Relaxed surfaces of Pd3Au3Zn2Al4 (P4/mmm)

Miller indices refer to the conventional cell with roughly a = 4.4 Å, c = 18.6 Å. A slab's termination, or an adsorbate's site, needn't be the most stable one. Unless it was free, the lattice is the bulk crystal's, which may come from another functional.

A (100) slab (16 Al, 12 Au, 12 Pd and 8 Zn atoms), relaxed in r2SCAN with the first 24 atoms held:
48
Lattice="4.4027 0 0 0 18.4961 0 0 0 20.8841" pbc="T T F"
Au 2.201 0 9.341
Zn 0 1.506 9.341
Pd 2.201 3.17 9.341
Al 0 4.576 9.341
Au 2.201 6.163 9.341
Al 0 7.695 9.341
Pd 2.201 9.248 9.341
Al 0 10.801 9.341
Au 2.201 12.333 9.341
Al 0 13.92 9.341
Pd 2.201 15.326 9.341
Zn 0 16.99 9.341
Pd 0 0 11.543
Zn 2.201 1.506 11.543
Au 0 3.082 11.543
Al 2.201 4.576 11.543
Pd 0 6.164 11.543
Al 2.201 7.695 11.543
Au 0 9.248 11.543
Al 2.201 10.801 11.543
Pd 0 12.332 11.543
Al 2.201 13.92 11.543
Au 0 15.415 11.543
Zn 2.201 16.99 11.543
Zn 2.201 1.507 7.076
Au 0 3.102 7.147
Al 2.201 4.607 7.093
Al 2.201 7.689 7.084
Al 2.201 10.807 7.084
Al 2.201 13.889 7.093
Au 0 15.394 7.147
Zn 2.201 16.989 7.076
Au 0 9.248 7.155
Pd 0 0 7.29
Pd 0 6.158 7.267
Pd 0 12.338 7.267
Pd 2.201 3.159 13.606
Pd 2.201 9.248 13.633
Pd 2.201 15.337 13.606
Au 2.201 0 13.72
Au 2.201 6.178 13.723
Au 2.201 12.318 13.723
Zn 0 1.522 13.794
Al 0 4.593 13.789
Al 0 7.711 13.803
Al 0 10.785 13.803
Al 0 13.903 13.789
Zn 0 16.974 13.794

A (100) slab (16 Al, 12 Au, 12 Pd and 8 Zn atoms), relaxed in r2SCAN with the first 24 atoms held:
48
Lattice="4.4027 0 0 0 18.4961 0 0 0 20.8841" pbc="T T F"
Zn 2.201 1.507 5.826
Al 2.201 4.607 5.843
Al 2.201 7.689 5.834
Al 2.201 10.807 5.834
Al 2.201 13.889 5.843
Zn 2.201 16.989 5.826
Au 0 3.102 5.897
Au 0 9.248 5.905
Au 0 15.394 5.897
Pd 0 0 6.04
Pd 0 6.158 6.017
Pd 0 12.338 6.017
Au 2.201 0 8.091
Zn 0 1.506 8.091
Pd 2.201 3.17 8.091
Al 0 4.576 8.091
Au 2.201 6.163 8.091
Al 0 7.695 8.091
Pd 2.201 9.248 8.091
Al 0 10.801 8.091
Au 2.201 12.333 8.091
Al 0 13.92 8.091
Pd 2.201 15.326 8.091
Zn 0 16.99 8.091
Pd 0 0 10.208
Pd 0 6.195 10.208
Pd 0 12.301 10.208
Zn 2.201 1.535 10.291
Au 0 3.126 10.252
Al 2.201 4.639 10.318
Au 0 9.248 10.261
Al 2.201 13.857 10.318
Au 0 15.37 10.252
Zn 2.201 16.961 10.291
Al 2.201 7.696 10.363
Al 2.201 10.801 10.363
Pd 2.201 3.174 12.343
Pd 2.201 15.322 12.343
Au 2.201 0 12.43
Pd 2.201 9.248 12.423
Zn 0 1.521 12.488
Al 0 4.609 12.526
Au 2.201 6.178 12.53
Au 2.201 12.319 12.53
Al 0 13.887 12.526
Zn 0 16.975 12.488
Al 0 7.706 12.555
Al 0 10.79 12.555

A (100) slab (16 Al, 12 Au, 12 Pd and 8 Zn atoms), relaxed in r2SCAN with the first 24 atoms held:
48
Lattice="4.4027 0 0 0 18.4961 0 0 0 20.8841" pbc="T T F"
Zn 0 1.522 5.84
Al 0 4.593 5.845
Al 0 7.711 5.831
Al 0 10.785 5.831
Al 0 13.903 5.845
Zn 0 16.974 5.84
Au 2.201 0 5.914
Au 2.201 6.178 5.912
Au 2.201 12.318 5.912
Pd 2.201 3.159 6.029
Pd 2.201 9.248 6.001
Pd 2.201 15.337 6.029
Pd 0 0 8.091
Zn 2.201 1.506 8.091
Au 0 3.082 8.091
Al 2.201 4.576 8.091
Pd 0 6.164 8.091
Al 2.201 7.695 8.091
Au 0 9.248 8.091
Al 2.201 10.801 8.091
Pd 0 12.332 8.091
Al 2.201 13.92 8.091
Au 0 15.415 8.091
Zn 2.201 16.99 8.091
Pd 2.201 3.186 10.19
Pd 2.201 9.248 10.228
Pd 2.201 15.31 10.19
Au 2.201 0 10.257
Zn 0 1.553 10.291
Al 0 4.6 10.343
Au 2.201 6.186 10.254
Au 2.201 12.31 10.254
Al 0 13.896 10.343
Zn 0 16.943 10.291
Al 0 7.724 10.356
Al 0 10.772 10.356
Pd 0 0 12.306
Pd 0 6.167 12.398
Pd 0 12.33 12.398
Zn 2.201 1.516 12.52
Au 0 3.099 12.502
Al 2.201 4.598 12.513
Au 0 9.248 12.542
Al 2.201 13.898 12.513
Au 0 15.397 12.502
Zn 2.201 16.98 12.52
Al 2.201 7.69 12.553
Al 2.201 10.806 12.553

A (100) slab with H added as an adsorbate (32 Al, 24 Au, 1 H, 24 Pd and 16 Zn atoms), relaxed in r2SCAN with the first 48 atoms held:
97
Lattice="8.8054 0 0 0 18.4961 0 0 0 20.8841" pbc="T T F"
Zn 2.201 1.507 5.826
Zn 6.604 1.507 5.826
Al 2.201 4.607 5.843
Al 6.604 4.607 5.843
Al 2.201 7.689 5.834
Al 6.604 7.689 5.834
Al 2.201 10.807 5.834
Al 6.604 10.807 5.834
Al 2.201 13.889 5.843
Al 6.604 13.889 5.843
Zn 2.201 16.989 5.826
Zn 6.604 16.989 5.826
Au 0 3.102 5.897
Au 4.403 3.102 5.897
Au 0 9.248 5.905
Au 4.403 9.248 5.905
Au 0 15.394 5.897
Au 4.403 15.394 5.897
Pd 0 0 6.04
Pd 4.403 0 6.04
Pd 0 6.158 6.017
Pd 4.403 6.158 6.017
Pd 0 12.338 6.017
Pd 4.403 12.338 6.017
Au 2.201 0 8.091
Au 6.604 0 8.091
Zn 0 1.506 8.091
Zn 4.403 1.506 8.091
Pd 2.201 3.17 8.091
Pd 6.604 3.17 8.091
Al 0 4.576 8.091
Al 4.403 4.576 8.091
Au 2.201 6.163 8.091
Au 6.604 6.163 8.091
Al 0 7.695 8.091
Al 4.403 7.695 8.091
Pd 2.201 9.248 8.091
Pd 6.604 9.248 8.091
Al 0 10.801 8.091
Al 4.403 10.801 8.091
Au 2.201 12.333 8.091
Au 6.604 12.333 8.091
Al 0 13.92 8.091
Al 4.403 13.92 8.091
Pd 2.201 15.326 8.091
Pd 6.604 15.326 8.091
Zn 0 16.99 8.091
Zn 4.403 16.99 8.091
Pd 0.009 0.014 10.222
Pd 4.381 0.022 10.231
Au 8.802 3.115 10.247
Pd 4.392 6.186 10.226
Pd 8.8 6.184 10.227
Pd 0.002 12.308 10.239
Pd 4.398 12.304 10.243
Au 4.402 15.366 10.231
Au 8.792 15.368 10.236
Zn 2.192 1.529 10.268
Zn 6.602 1.525 10.302
Au 4.382 3.125 10.264
Al 2.189 4.621 10.326
Al 6.594 4.632 10.3
Al 6.598 7.69 10.344
Au 8.804 9.246 10.27
Au 4.398 9.252 10.269
Al 2.197 10.811 10.344
Al 6.604 10.808 10.347
Al 2.198 13.878 10.315
Al 6.6 13.862 10.309
Zn 2.196 16.966 10.309
Zn 6.592 16.97 10.278
Al 2.197 7.684 10.356
Pd 6.602 3.205 12.345
Pd 6.601 15.328 12.335
Pd 2.216 3.13 12.413
Pd 6.6 9.248 12.395
Pd 2.197 9.262 12.395
Pd 2.197 15.323 12.361
Au 6.627 18.45 12.445
Zn 4.495 1.523 12.464
Zn 8.718 1.548 12.49
Al 4.397 4.589 12.542
Al 8.803 4.587 12.523
Au 2.193 6.153 12.517
Au 6.598 6.18 12.503
Al 0 7.71 12.537
Al 4.392 7.709 12.533
Al 4.402 10.786 12.541
Al 8.802 10.788 12.538
Au 2.201 12.333 12.504
Au 6.602 12.331 12.506
Al 4.403 13.931 12.53
Al 8.802 13.927 12.53
Zn 0.011 16.951 12.48
Zn 4.418 16.952 12.492
Au 2.241 18.459 12.463
H 1.677 1.561 13.269

A (100) slab with H added as an adsorbate (32 Al, 24 Au, 1 H, 24 Pd and 16 Zn atoms), relaxed in r2SCAN with the first 48 atoms held:
97
Lattice="8.8054 0 0 0 18.4961 0 0 0 20.8841" pbc="T T F"
Zn 0 1.522 5.84
Zn 4.403 1.522 5.84
Al 0 4.593 5.845
Al 4.403 4.593 5.845
Al 0 7.711 5.831
Al 4.403 7.711 5.831
Al 0 10.785 5.831
Al 4.403 10.785 5.831
Al 0 13.903 5.845
Al 4.403 13.903 5.845
Zn 0 16.974 5.84
Zn 4.403 16.974 5.84
Au 2.201 0 5.914
Au 6.604 0 5.914
Au 2.201 6.178 5.912
Au 6.604 6.178 5.912
Au 2.201 12.318 5.912
Au 6.604 12.318 5.912
Pd 2.201 3.159 6.029
Pd 6.604 3.159 6.029
Pd 2.201 9.248 6.001
Pd 6.604 9.248 6.001
Pd 2.201 15.337 6.029
Pd 6.604 15.337 6.029
Pd 0 0 8.091
Pd 4.403 0 8.091
Zn 2.201 1.506 8.091
Zn 6.604 1.506 8.091
Au 0 3.082 8.091
Au 4.403 3.082 8.091
Al 2.201 4.576 8.091
Al 6.604 4.576 8.091
Pd 0 6.164 8.091
Pd 4.403 6.164 8.091
Al 2.201 7.695 8.091
Al 6.604 7.695 8.091
Au 0 9.248 8.091
Au 4.403 9.248 8.091
Al 2.201 10.801 8.091
Al 6.604 10.801 8.091
Pd 0 12.332 8.091
Pd 4.403 12.332 8.091
Al 2.201 13.92 8.091
Al 6.604 13.92 8.091
Au 0 15.415 8.091
Au 4.403 15.415 8.091
Zn 2.201 16.99 8.091
Zn 6.604 16.99 8.091
Au 2.203 0.01 10.242
Pd 2.195 3.179 10.225
Pd 6.62 3.184 10.227
Au 2.212 6.178 10.249
Au 6.614 6.176 10.249
Pd 2.204 15.303 10.194
Pd 6.613 15.3 10.188
Au 6.631 0.002 10.255
Zn 4.408 1.546 10.295
Zn 0.012 1.558 10.256
Al 0.008 4.593 10.348
Al 4.41 4.599 10.33
Al 4.411 7.721 10.343
Pd 2.203 9.244 10.257
Pd 6.61 9.246 10.258
Al 0.005 10.78 10.346
Al 4.405 10.779 10.348
Au 2.204 12.311 10.255
Au 6.608 12.309 10.255
Al 0.005 13.903 10.348
Al 4.407 13.899 10.342
Zn 4.413 16.937 10.266
Zn 0.014 16.953 10.324
Al 0.006 7.715 10.353
Pd 4.422 18.438 12.292
Pd 8.772 0.086 12.352
Pd 0.01 6.173 12.412
Pd 4.41 6.182 12.394
Pd 0.002 12.325 12.4
Pd 4.407 12.333 12.398
Zn 2.303 1.484 12.496
Zn 6.51 1.539 12.466
Au 4.374 3.147 12.511
Au 8.772 3.152 12.546
Al 2.205 4.633 12.514
Al 6.587 4.624 12.524
Al 2.205 7.68 12.543
Al 6.611 7.679 12.542
Au 0.005 9.257 12.517
Au 4.406 9.252 12.514
Al 2.207 10.822 12.549
Al 6.607 10.822 12.549
Al 2.207 13.889 12.515
Al 6.609 13.892 12.513
Au 0.011 15.387 12.51
Au 4.405 15.391 12.493
Zn 2.19 16.98 12.492
Zn 6.624 16.961 12.506
H 0.507 1.492 13.329
